Relaxed structures: Pm-3m MgAu(111) on P63/mmc Ru(0001)

1 cell of MgAu(111) on 3 of Ru(0001), with [1-10] along [1-100]; the film is strained by +1.6% and +1.6% in the plane and −0.6% along its normal. The learned potential PET-MAD placed the film on the substrate, for up to three pairs of terminations. DFT then relaxed up to 6 Å on each side of the interface, with the rest of the substrate held and the rest of the film rigid, and the same atoms of each slab alone.

The interface (7 Au, 7 Mg and 18 Ru atoms), relaxed in r2SCAN+rVV10:
32
Lattice="0 4.6751 0 -4.0487 -2.3375 0 0 0 38.4" pbc="T T F"
Ru -4.048 -0.78 7.142
Ru -2.698 1.557 7.142
Ru -1.349 3.895 7.142
Ru -2.699 -1.558 9.195
Ru -1.349 0.78 9.195
Ru 0 3.117 9.195
Ru -2.7 1.557 11.346
Ru -0.001 1.557 11.346
Ru -1.35 3.895 11.346
Ru -4.041 0.778 13.496
Ru -1.344 0.776 13.497
Ru -2.692 3.115 13.498
Ru -4.044 -0.785 15.614
Ru -2.689 1.558 15.611
Ru -1.341 3.895 15.643
Ru -3.991 0.756 17.677
Ru -1.34 0.826 17.678
Ru -2.727 3.082 17.678
Mg -1.343 -0.771 19.822
Au -2.69 1.57 20.14
Mg -0.003 1.554 21.258
Au -1.379 3.858 22.421
Mg -2.717 1.537 23.09
Au -0.013 1.546 24.127
Mg -1.348 -0.768 25.078
Au -2.698 1.57 26.012
Mg -0.003 1.571 26.989
Au -1.354 -0.768 27.865
Mg -2.706 1.571 28.725
Au -0.006 1.571 29.893
Mg -1.355 -0.766 30.705
Au -2.703 1.569 31.304

The strained slab of Pm-3m MgAu(111) alone (7 Au and 7 Mg atoms), relaxed in r2SCAN+rVV10:
14
Lattice="0 4.6751 0 -4.0487 -2.3375 0 0 0 25.6" pbc="T T F"
Mg -1.354 -0.782 6.943
Au -2.724 1.52 7.771
Mg -0.011 1.543 8.64
Au -1.344 -0.768 9.697
Mg -2.701 1.556 10.553
Au -0.013 1.535 11.437
Mg -1.349 3.894 12.432
Au -2.699 1.557 13.365
Mg -0.004 1.557 14.342
Au -1.355 -0.782 15.219
Mg -2.707 1.558 16.079
Au -0.007 1.558 17.247
Mg -1.357 -0.779 18.059
Au -2.704 1.556 18.658

The interface (7 Au, 7 Mg and 18 Ru atoms), relaxed in r2SCAN+rVV10:
32
Lattice="0 4.6751 0 -4.0487 -2.3375 0 0 0 38.4" pbc="T T F"
Ru -4.048 -0.78 6.98
Ru -2.698 1.557 6.98
Ru -1.349 3.895 6.98
Ru -2.699 -1.558 9.032
Ru -1.349 0.78 9.032
Ru 0 3.117 9.032
Ru -2.7 1.557 11.184
Ru -0.001 1.557 11.184
Ru -1.35 3.895 11.184
Ru -4.045 0.775 13.336
Ru -1.347 0.772 13.336
Ru -2.695 3.114 13.338
Ru -4.047 -0.78 15.455
Ru -2.698 1.55 15.468
Ru -1.343 3.891 15.466
Ru -4.031 0.762 17.52
Ru -1.346 0.784 17.515
Ru -2.71 3.109 17.514
Au -1.345 3.885 19.76
Mg -2.695 1.551 20.121
Au -4.043 -0.765 21.252
Mg -1.342 -0.749 22.339
Au -2.689 1.592 23.096
Mg -4.047 -0.756 24.064
Au -1.348 -0.753 25.022
Mg -2.697 1.584 25.956
Au -4.047 -0.756 26.91
Mg -1.349 -0.755 27.839
Au -2.701 1.582 28.694
Mg -0.003 1.584 29.745
Au -1.349 -0.753 30.626
Mg -2.704 1.585 31.446

The strained slab of Pm-3m MgAu(111) alone (7 Au and 7 Mg atoms), relaxed in r2SCAN+rVV10:
14
Lattice="0 4.6751 0 -4.0487 -2.3375 0 0 0 25.6" pbc="T T F"
Au -1.346 -0.722 6.968
Mg -2.701 1.606 7.471
Au -0.008 1.595 8.393
Mg -1.35 -0.73 9.537
Au -2.687 1.629 10.367
Mg -4.048 -0.729 11.25
Au -1.367 -0.762 12.23
Mg -2.717 1.575 13.163
Au -0.018 1.573 14.118
Mg -1.369 -0.764 15.046
Au -2.721 1.573 15.902
Mg -0.023 1.575 16.953
Au -1.369 -0.761 17.834
Mg -2.724 1.576 18.654
